Relaxed structures from a DFT study of interstitial O in amorphous InGaZnO4 of low density (5.53 g/cm³)

They can include metastable forms and reference structures, such as a clean host or a free molecule. Learned potentials proposed many of the starting structures, and made any amorphous part.

A periodic cell (24 Ga, 24 In, 97 O and 24 Zn atoms, charge -1, net moment 1 μB), relaxed in HSE06:
169
Lattice="13.157 0 0 0 13.157 0 0 0 13.157" pbc="T T T"
Zn 13.022 12.954 0.046
O 0.266 9.606 0.091
O 10.469 9.871 0.174
O 8.714 4.791 0.348
Zn 3.479 12.871 0.28
In 4.9 8.468 0.422
Ga 9.688 0.086 0.527
O 3.391 1.619 0.641
O 6.495 1.685 0.617
O 2.633 4.796 0.606
Zn 4.972 2.829 0.651
In 2.212 10.233 0.811
O 10.814 6.88 0.888
In 6.34 11.546 0.876
Zn 9.482 8.367 1.05
In 7.938 3.019 1.116
In 6.935 6.181 1.133
Ga 12.013 10.2 1.185
O 4.054 11.461 1.446
O 3.191 8.518 1.504
In 10.568 4.8 1.595
O 0.706 6.34 1.59
O 12.435 11.924 1.635
O 5.995 4.315 1.664
Ga 0.125 2.409 1.804
O 11.586 2.941 1.939
O 5.891 7.797 2.202
O 9.749 0.36 2.298
Ga 2.005 5.297 2.339
Zn 12.289 7.175 2.35
O 1.044 0.991 2.509
Zn 2.726 1.953 2.481
O 1.425 3.537 2.671
O 11.87 9.067 2.66
O 1.463 10.649 2.689
O 6.825 11.133 2.727
O 9.016 3.559 2.817
O 8.138 6.276 2.752
O 9.061 8.928 2.887
Zn 10.328 2.052 3.07
O 3.622 5.779 3.138
O 4.338 2.795 3.196
Ga 4.978 4.525 3.234
O 11.516 5.577 3.307
In 4.041 7.997 3.35
Zn 3.736 11.811 3.363
In 0.405 12.356 3.352
In 7.458 8.027 3.777
O 5.022 0.073 3.907
Ga 10.522 9.355 3.933
Ga 6.611 12.238 4.114
Zn 9.932 12.668 4.084
O 2.065 7.95 4.172
In 8.265 5.006 4.323
Ga 1.862 9.801 4.268
O 3.725 10.027 4.266
O 2.248 12.5 4.488
O 8.048 0.004 4.732
Ga 4.687 1.701 4.676
O 5.989 4.964 4.721
Zn 1.518 3.254 4.783
Ga 12.326 4.825 4.775
O 1.063 5.221 4.801
O 10.13 10.914 4.805
O 12.161 12.998 4.77
O 10.267 1.57 4.916
O 5.622 8.155 4.882
O 12.765 2.994 5.091
O 2.919 2.006 5.357
O 8.327 6.851 5.374
O 11.041 8.436 5.441
O 0.58 10.365 5.372
Ga 1.797 6.771 5.54
O 6.318 11.225 5.606
In 8.378 1.746 5.741
O 6.066 2.148 5.738
Zn 5.015 9.892 5.717
Ga 11.944 1.458 5.82
Zn 5.345 6.53 5.821
Ga 2.242 0.367 5.965
O 8.331 3.785 5.953
O 11.507 5.531 6.225
O 3.444 6.434 6.318
Zn 12.703 9.037 6.327
Zn 12.881 11.889 6.263
In 9.997 7.05 6.633
O 0.621 7.503 6.716
Zn 10.108 10.393 6.686
O 0.591 0.457 6.784
In 6.417 3.917 6.756
Zn 7.191 12.251 6.909
O 11.943 10.644 7.401
O 8.183 0.813 7.584
O 11.266 1.539 7.551
O 5.851 5.785 7.615
O 4.437 10.222 7.598
O 3.066 13.114 7.594
In 12.856 5.954 7.811
O 9.565 8.829 7.847
O 8.581 11.267 7.823
O 6.83 8.455 8.018
O 8.845 5.923 8.129
In 3.477 6.07 8.33
Ga 4.298 11.942 8.27
O 5.904 12.81 8.345
Ga 7.247 6.682 8.506
O 6.445 2.961 8.566
O 11.257 6.982 8.573
O 1.487 5.667 8.698
Ga 8.162 9.714 8.681
Zn 9.43 12.967 8.686
O 0.722 2.563 8.753
Ga 12.035 2.623 8.779
Ga 5.229 9.065 8.768
In 1.442 0.661 8.867
Ga 6.831 1.181 8.909
O 11.724 4.429 8.888
Zn 12.191 11.291 9.205
O 3.699 4.286 9.297
Ga 10.239 5.447 9.312
O 3.992 7.839 9.388
Zn 1.735 3.977 9.573
Zn 10.612 8.488 9.566
O 0.646 12.165 9.712
O 10.571 12.119 9.846
O 6.211 9.894 10.078
O 3.738 11.693 10.052
O 8.231 0.896 10.244
In 5.275 3.445 10.22
O 9.203 4.174 10.346
O 7.126 6.855 10.344
O 8.941 9.582 10.436
O 11.575 2.153 10.547
O 2.601 1.347 10.619
O 5.691 1.409 10.554
O 1.484 9.298 10.581
O 11.768 9.717 10.585
Zn 4.168 0.298 10.769
Zn 1.899 11.277 10.835
O 10.104 6.6 10.937
Ga 2.932 8.227 10.889
In 9.607 2.276 10.961
In 7.38 8.669 11.448
Zn 5.025 10.772 11.365
O 1.097 4.025 11.464
O 6.901 3.968 11.499
In 8.3 5.628 11.596
Ga 13.124 8.96 11.552
In 10.269 11.028 11.567
O 2.692 6.596 11.704
O 12.867 7.153 11.758
Zn 12.492 3.141 11.899
In 7.063 0.676 12.039
O 4.282 3.711 12.098
O 3.724 9.421 12.061
In 2.281 2.535 12.286
Ga 11.275 6.427 12.317
O 5.288 12.512 12.355
Ga 3.896 5.47 12.586
O 11.078 12.707 12.617
In 0.945 5.756 12.715
O 1.812 12.007 12.73
O 9.114 1.782 12.919
O 11.891 4.748 12.853
O 5.342 6.521 12.882
O 6.316 9.805 12.865
O 8.094 7.456 12.989
O 8.16 12.296 13.009
O 0.344 1.869 13.142

A periodic cell (24 Ga, 24 In, 96 O and 24 Zn atoms), relaxed in r2SCAN:
168
Lattice="13.157 0 0 0 13.157 0 0 0 13.157" pbc="T T T"
O 0.289 9.556 0.036
Zn 13.055 12.918 0.036
O 10.501 9.827 0.076
Zn 3.468 12.864 0.282
O 8.634 4.726 0.374
In 4.921 8.409 0.408
Ga 9.737 0.071 0.506
O 2.646 4.69 0.517
O 3.369 1.605 0.655
O 6.48 1.597 0.66
Zn 4.981 2.771 0.726
In 2.238 10.182 0.77
O 10.793 6.849 0.868
In 6.328 11.521 0.926
Zn 9.501 8.37 0.985
Ga 12.028 10.175 1.102
In 7.932 2.914 1.221
In 6.964 6.129 1.203
O 4.052 11.444 1.442
O 0.767 6.357 1.531
O 3.213 8.461 1.507
In 10.523 4.798 1.648
O 12.415 11.892 1.617
O 6.032 4.261 1.744
Ga 0.092 2.403 1.779
O 11.555 2.933 1.954
Ga 2.034 5.25 2.243
O 5.911 7.738 2.209
O 9.79 0.38 2.28
Zn 12.341 7.151 2.31
O 0.987 0.972 2.506
Zn 2.67 1.91 2.497
O 11.921 9.037 2.58
O 1.392 3.538 2.675
O 1.491 10.635 2.656
O 8.255 6.308 2.763
O 9.09 8.962 2.806
O 6.77 10.983 2.781
O 9.024 3.539 2.885
Zn 10.37 2.042 3.131
O 3.607 5.737 3.108
O 4.306 2.742 3.162
Ga 4.95 4.478 3.264
O 11.579 5.579 3.301
Zn 3.688 11.779 3.344
In 4.051 7.97 3.361
In 0.363 12.309 3.356
In 7.47 8.116 3.733
Ga 10.573 9.347 3.833
O 5.005 13.149 3.917
Zn 9.938 12.663 4.038
O 2.049 7.909 4.146
Ga 6.611 12.168 4.125
Ga 1.846 9.763 4.235
In 8.22 5.013 4.333
O 3.703 10.013 4.287
O 2.212 12.485 4.487
O 8.054 0.005 4.601
Ga 4.657 1.634 4.643
O 5.97 4.967 4.733
O 10.18 10.901 4.721
Zn 1.505 3.234 4.801
Ga 12.33 4.802 4.784
O 12.134 12.955 4.824
O 5.64 8.204 4.867
O 10.259 1.555 4.964
O 1.059 5.17 4.957
O 12.743 2.965 5.147
O 11.108 8.367 5.294
O 0.511 10.366 5.284
O 2.902 1.982 5.353
O 8.223 6.886 5.398
Ga 1.882 6.739 5.547
O 6.062 2.136 5.646
O 6.387 11.174 5.644
In 8.306 1.739 5.667
Zn 4.997 9.918 5.727
Zn 5.459 6.594 5.833
Ga 11.925 1.418 5.878
Ga 2.212 0.346 5.968
O 8.32 3.795 5.976
O 11.492 5.564 6.213
Zn 12.727 8.959 6.191
O 3.543 6.436 6.303
Zn 12.884 11.837 6.295
In 9.989 7.064 6.485
Zn 10.095 10.511 6.579
In 6.367 3.896 6.723
O 0.713 7.535 6.708
O 0.554 0.443 6.819
Zn 7.205 12.216 6.962
O 8.154 0.809 7.527
O 11.952 10.524 7.47
O 11.2 1.476 7.644
O 5.927 5.809 7.62
O 4.427 10.223 7.606
O 3.068 13.129 7.589
In 12.974 5.919 7.708
O 9.656 8.854 7.686
O 8.69 11.297 7.774
O 6.911 8.513 8.04
O 8.956 6 8.165
In 3.603 6.03 8.332
Ga 4.276 11.938 8.299
O 5.91 12.752 8.377
O 6.367 2.882 8.489
Ga 7.31 6.725 8.5
Zn 9.587 0.042 8.588
O 1.601 5.521 8.558
O 11.534 7.163 8.595
Ga 8.301 9.731 8.634
Ga 11.922 2.679 8.822
O 11.68 4.506 8.789
Ga 5.265 9.085 8.773
In 1.479 0.728 8.881
Ga 6.824 1.13 8.907
O 0.605 2.58 8.87
Zn 11.18 9.002 8.916
Ga 10.46 5.794 9.212
Zn 12.248 11.514 9.198
O 4.036 7.834 9.385
O 3.833 4.357 9.498
Zn 1.834 3.926 9.591
O 0.705 12.234 9.75
O 10.589 12.198 9.768
O 6.127 9.912 10.142
O 3.704 11.745 10.082
O 8.247 0.862 10.201
In 5.53 3.493 10.298
O 7.116 6.897 10.329
O 8.928 9.67 10.4
O 1.491 9.271 10.534
O 11.848 9.84 10.508
O 5.733 1.405 10.59
O 2.632 1.456 10.598
O 11.225 2.478 10.57
Zn 4.163 0.356 10.793
Ga 2.954 8.223 10.867
Zn 1.898 11.248 10.852
In 9.256 2.495 11.009
O 7.609 3.808 10.951
O 10.077 5.952 10.998
O 1.06 4.015 11.419
In 7.392 8.754 11.432
Zn 4.967 10.79 11.402
Ga 13.107 8.938 11.489
In 10.257 11.051 11.485
In 8.129 5.672 11.674
O 2.722 6.59 11.706
O 12.789 7.123 11.667
Zn 12.44 3.114 11.917
In 7.073 0.589 12.051
O 4.491 3.692 12.142
O 3.684 9.421 12.096
In 2.291 2.591 12.319
Ga 11.278 6.316 12.333
O 5.273 12.499 12.377
Ga 3.943 5.424 12.53
O 11.116 12.689 12.578
In 0.942 5.754 12.654
O 1.796 12.006 12.731
O 5.413 6.454 12.861
O 6.315 9.788 12.906
O 9.087 1.757 12.952
O 11.976 4.711 12.954
O 8.103 7.458 12.96
O 8.194 12.239 13.034
O 0.321 1.859 13.114

A periodic cell (24 Ga, 24 In, 97 O and 24 Zn atoms, charge -2), relaxed in r2SCAN:
169
Lattice="13.157 0 0 0 13.157 0 0 0 13.157" pbc="T T T"
Zn 13.032 12.956 0.036
O 0.246 9.595 0.085
O 10.444 9.878 0.181
O 8.844 4.853 0.332
Zn 3.491 12.857 0.263
In 4.884 8.492 0.414
Ga 9.717 0.088 0.517
Zn 4.993 2.8 0.601
O 3.39 1.585 0.657
O 6.483 1.594 0.692
O 2.579 4.851 0.664
In 2.2 10.223 0.786
In 7.868 3.111 0.909
O 10.83 6.92 0.9
In 6.364 11.553 0.857
Zn 9.454 8.363 1.038
In 6.923 6.184 1.075
Ga 11.995 10.206 1.174
O 4.065 11.444 1.433
O 3.16 8.495 1.497
O 5.959 4.332 1.638
In 10.566 4.81 1.614
O 0.655 6.363 1.645
O 12.431 11.929 1.626
Ga 0.107 2.399 1.822
O 11.572 2.946 1.972
O 5.883 7.812 2.19
O 9.797 0.32 2.293
Ga 1.954 5.324 2.415
Zn 12.255 7.21 2.377
O 1.038 0.983 2.528
Zn 2.725 1.941 2.477
O 1.418 3.525 2.681
O 8.939 3.541 2.749
O 8.126 6.287 2.715
O 11.886 9.105 2.68
O 1.478 10.654 2.68
O 6.83 11.106 2.719
O 9.072 8.943 2.877
Zn 10.229 2.062 3.026
O 4.327 2.788 3.206
Ga 4.965 4.524 3.218
O 3.611 5.789 3.171
O 11.473 5.604 3.346
In 4.039 7.997 3.346
Zn 3.736 11.821 3.339
In 0.388 12.338 3.362
In 7.46 8.035 3.76
O 5.031 0.06 3.917
Ga 10.522 9.368 3.938
Ga 6.637 12.234 4.098
Zn 9.991 12.675 4.093
O 2.06 7.969 4.181
In 8.249 4.981 4.274
Ga 1.864 9.819 4.273
O 3.732 10.045 4.265
O 2.253 12.495 4.487
O 8.082 0.011 4.687
Ga 4.688 1.695 4.682
O 5.986 4.947 4.712
O 1.09 5.25 4.725
Zn 1.541 3.248 4.761
Ga 12.338 4.838 4.775
O 10.116 10.915 4.833
O 12.116 13 4.77
O 10.275 1.63 4.897
O 5.626 8.17 4.884
O 12.797 3.015 5.099
O 0.54 10.395 5.338
O 2.921 2.008 5.375
O 8.321 6.835 5.36
O 11.063 8.415 5.42
Ga 1.824 6.776 5.548
O 6.358 11.215 5.599
In 8.376 1.751 5.724
Zn 5.026 9.905 5.707
Ga 11.942 1.491 5.812
O 6.056 2.118 5.779
Zn 5.364 6.526 5.787
O 8.335 3.796 5.95
Ga 2.231 0.366 5.965
O 11.556 5.535 6.252
O 3.471 6.426 6.313
Zn 12.699 9.04 6.313
Zn 12.84 11.902 6.279
In 10.01 7.038 6.617
O 0.653 7.534 6.722
Zn 10.078 10.402 6.707
O 0.566 0.461 6.77
In 6.422 3.906 6.782
Zn 7.163 12.271 6.917
O 11.928 10.631 7.401
O 11.28 1.603 7.547
O 8.159 0.812 7.572
O 5.853 5.795 7.595
O 4.442 10.232 7.584
O 3.048 13.101 7.593
In 12.921 5.978 7.841
O 9.543 8.828 7.835
O 8.547 11.268 7.833
O 6.818 8.431 7.991
O 8.879 5.919 8.117
In 3.591 6.022 8.341
Ga 4.288 11.947 8.28
O 5.888 12.833 8.352
Ga 7.271 6.668 8.482
O 6.511 3.025 8.639
O 11.29 7.01 8.579
O 0.795 2.591 8.729
O 1.584 5.625 8.662
Ga 5.22 9.054 8.75
Ga 8.127 9.706 8.685
Zn 9.376 12.958 8.7
Ga 12.102 2.659 8.772
In 1.424 0.651 8.88
Ga 6.808 1.217 8.921
O 11.831 4.468 8.928
Zn 12.164 11.271 9.216
Ga 10.299 5.455 9.309
O 3.826 4.294 9.421
O 3.993 7.842 9.398
Zn 1.838 3.971 9.612
Zn 10.582 8.484 9.577
O 0.635 12.124 9.691
O 10.549 12.124 9.835
O 6.232 9.88 10.049
O 3.737 11.691 10.06
O 8.229 0.856 10.218
O 9.331 4.12 10.243
O 7.092 6.763 10.323
In 5.468 3.553 10.43
O 8.932 9.55 10.429
O 11.649 2.115 10.527
O 5.687 1.429 10.57
O 1.458 9.295 10.565
O 11.735 9.73 10.585
O 2.549 1.278 10.655
Zn 4.169 0.318 10.776
Zn 1.896 11.271 10.838
In 9.652 2.223 10.902
O 10.045 6.589 10.931
Ga 2.909 8.221 10.889
Zn 5.045 10.766 11.347
In 7.371 8.591 11.431
O 1.089 4.031 11.457
In 8.257 5.42 11.513
Ga 13.094 8.955 11.54
In 10.204 11.045 11.578
O 2.647 6.603 11.718
O 12.819 7.149 11.734
Zn 12.484 3.162 11.883
O 6.934 3.847 11.875
In 7.079 0.698 12.046
O 3.694 9.449 12.05
O 4.16 3.685 12.152
In 2.26 2.522 12.3
Ga 11.215 6.432 12.317
O 5.299 12.504 12.337
Ga 3.846 5.47 12.623
O 11.106 12.722 12.589
O 1.798 12.012 12.724
In 0.894 5.763 12.751
O 6.312 9.81 12.822
O 9.118 1.756 12.875
O 11.907 4.764 12.858
O 5.298 6.543 12.852
O 8.094 7.47 13.002
O 8.215 12.26 12.96
O 0.318 1.869 13.153

A periodic cell (24 Ga, 24 In, 97 O and 24 Zn atoms, charge -2), relaxed in HSE06:
169
Lattice="13.157 0 0 0 13.157 0 0 0 13.157" pbc="T T T"
Zn 13.024 12.954 0.032
O 0.242 9.608 0.097
O 10.441 9.878 0.195
O 8.895 4.827 0.311
Zn 3.491 12.864 0.264
In 4.86 8.506 0.413
Ga 9.704 0.087 0.501
O 3.402 1.604 0.634
Zn 5.008 2.833 0.552
O 2.587 4.863 0.646
O 6.499 1.639 0.663
In 2.174 10.253 0.834
In 6.365 11.546 0.847
In 7.884 3.13 0.901
O 10.829 6.904 0.895
Zn 9.455 8.347 1.044
In 6.878 6.199 1.065
Ga 11.991 10.211 1.188
O 4.031 11.455 1.445
O 3.157 8.539 1.507
O 5.95 4.346 1.629
In 10.59 4.794 1.603
O 0.672 6.368 1.628
O 12.45 11.929 1.628
Ga 0.121 2.408 1.813
O 11.585 2.941 1.966
O 5.862 7.823 2.183
O 9.813 0.32 2.271
Zn 2.744 1.975 2.449
Ga 1.972 5.331 2.387
Zn 12.26 7.203 2.359
O 1.058 1.002 2.518
O 1.423 3.542 2.672
O 8.945 3.545 2.737
O 8.069 6.258 2.701
O 11.857 9.097 2.678
O 1.436 10.643 2.721
O 6.799 11.161 2.715
O 9.052 8.917 2.89
Zn 10.229 2.057 3.017
O 4.314 2.817 3.239
Ga 4.966 4.537 3.213
O 3.614 5.802 3.158
O 11.491 5.59 3.327
In 4.037 8.015 3.343
Zn 3.748 11.833 3.357
In 0.403 12.373 3.351
In 7.451 7.993 3.755
O 5.013 0.097 3.925
Ga 10.501 9.365 3.94
Ga 6.616 12.278 4.097
Zn 9.953 12.674 4.073
O 2.087 7.979 4.21
In 8.237 4.963 4.259
Ga 1.879 9.831 4.306
O 3.743 10.05 4.266
O 2.246 12.497 4.492
O 8.064 0.055 4.65
Ga 4.675 1.722 4.705
O 5.99 4.949 4.702
Zn 1.537 3.258 4.765
Ga 12.342 4.84 4.771
O 1.086 5.25 4.753
O 10.104 10.92 4.819
O 12.155 13.003 4.772
O 10.271 1.601 4.887
O 5.633 8.159 4.877
O 12.788 3.015 5.086
O 8.359 6.81 5.326
O 2.909 2.008 5.391
O 11.044 8.447 5.445
O 0.609 10.371 5.434
Ga 1.826 6.775 5.558
O 6.33 11.266 5.596
In 8.39 1.739 5.743
Zn 5.049 9.905 5.701
Ga 11.938 1.489 5.795
O 6.039 2.132 5.804
Zn 5.352 6.512 5.785
O 8.324 3.775 5.926
Ga 2.233 0.362 5.973
O 11.554 5.546 6.236
O 3.47 6.42 6.326
Zn 12.703 9.037 6.342
Zn 12.865 11.895 6.277
In 10.012 7.033 6.612
O 0.645 7.514 6.73
Zn 10.086 10.383 6.699
O 0.586 0.447 6.795
In 6.437 3.903 6.789
Zn 7.139 12.26 6.951
O 11.918 10.646 7.406
O 11.292 1.612 7.524
O 8.15 0.796 7.576
O 5.872 5.783 7.587
O 4.469 10.227 7.589
O 3.058 13.092 7.595
In 12.909 5.963 7.832
O 9.55 8.812 7.845
O 8.531 11.243 7.838
O 6.824 8.426 8.007
O 8.881 5.922 8.108
In 3.572 6.018 8.339
Ga 4.288 11.935 8.28
O 5.877 12.839 8.387
Ga 7.275 6.661 8.486
O 6.514 3.026 8.642
O 1.575 5.587 8.62
O 11.292 6.992 8.576
Ga 8.143 9.682 8.695
Zn 9.336 12.912 8.735
O 0.787 2.559 8.762
Ga 12.099 2.647 8.767
Ga 5.225 9.043 8.758
In 1.434 0.633 8.878
Ga 6.81 1.224 8.927
O 11.814 4.453 8.899
Zn 12.165 11.268 9.222
Ga 10.293 5.444 9.298
O 3.842 4.306 9.411
O 3.981 7.835 9.378
Zn 1.845 3.955 9.597
Zn 10.586 8.458 9.588
O 0.633 12.13 9.706
O 10.536 12.089 9.852
O 6.222 9.856 10.067
O 3.741 11.692 10.059
O 8.23 0.868 10.221
O 9.308 4.132 10.242
O 7.113 6.774 10.324
In 5.48 3.568 10.421
O 8.924 9.536 10.443
O 11.617 2.134 10.523
O 2.563 1.264 10.649
O 5.705 1.451 10.587
O 1.46 9.292 10.578
O 11.742 9.706 10.598
Zn 4.195 0.322 10.747
Zn 1.9 11.27 10.843
In 9.633 2.248 10.9
O 10.067 6.575 10.932
Ga 2.912 8.22 10.88
Zn 5.041 10.764 11.35
In 7.362 8.59 11.44
O 1.107 4.021 11.456
In 8.271 5.443 11.524
Ga 13.105 8.95 11.559
In 10.234 11.012 11.582
O 2.638 6.599 11.694
O 12.829 7.15 11.758
Zn 12.502 3.151 11.874
O 6.902 3.925 11.879
In 7.08 0.697 12.05
O 3.711 9.431 12.031
O 4.149 3.698 12.121
In 2.268 2.508 12.277
Ga 11.23 6.417 12.319
O 5.302 12.502 12.345
Ga 3.839 5.476 12.593
O 11.095 12.693 12.598
In 0.901 5.753 12.741
O 1.8 12.003 12.734
O 6.312 9.799 12.841
O 9.114 1.758 12.859
O 11.937 4.762 12.854
O 5.268 6.566 12.854
O 8.079 7.447 12.997
O 8.188 12.277 12.975
O 0.332 1.869 13.149
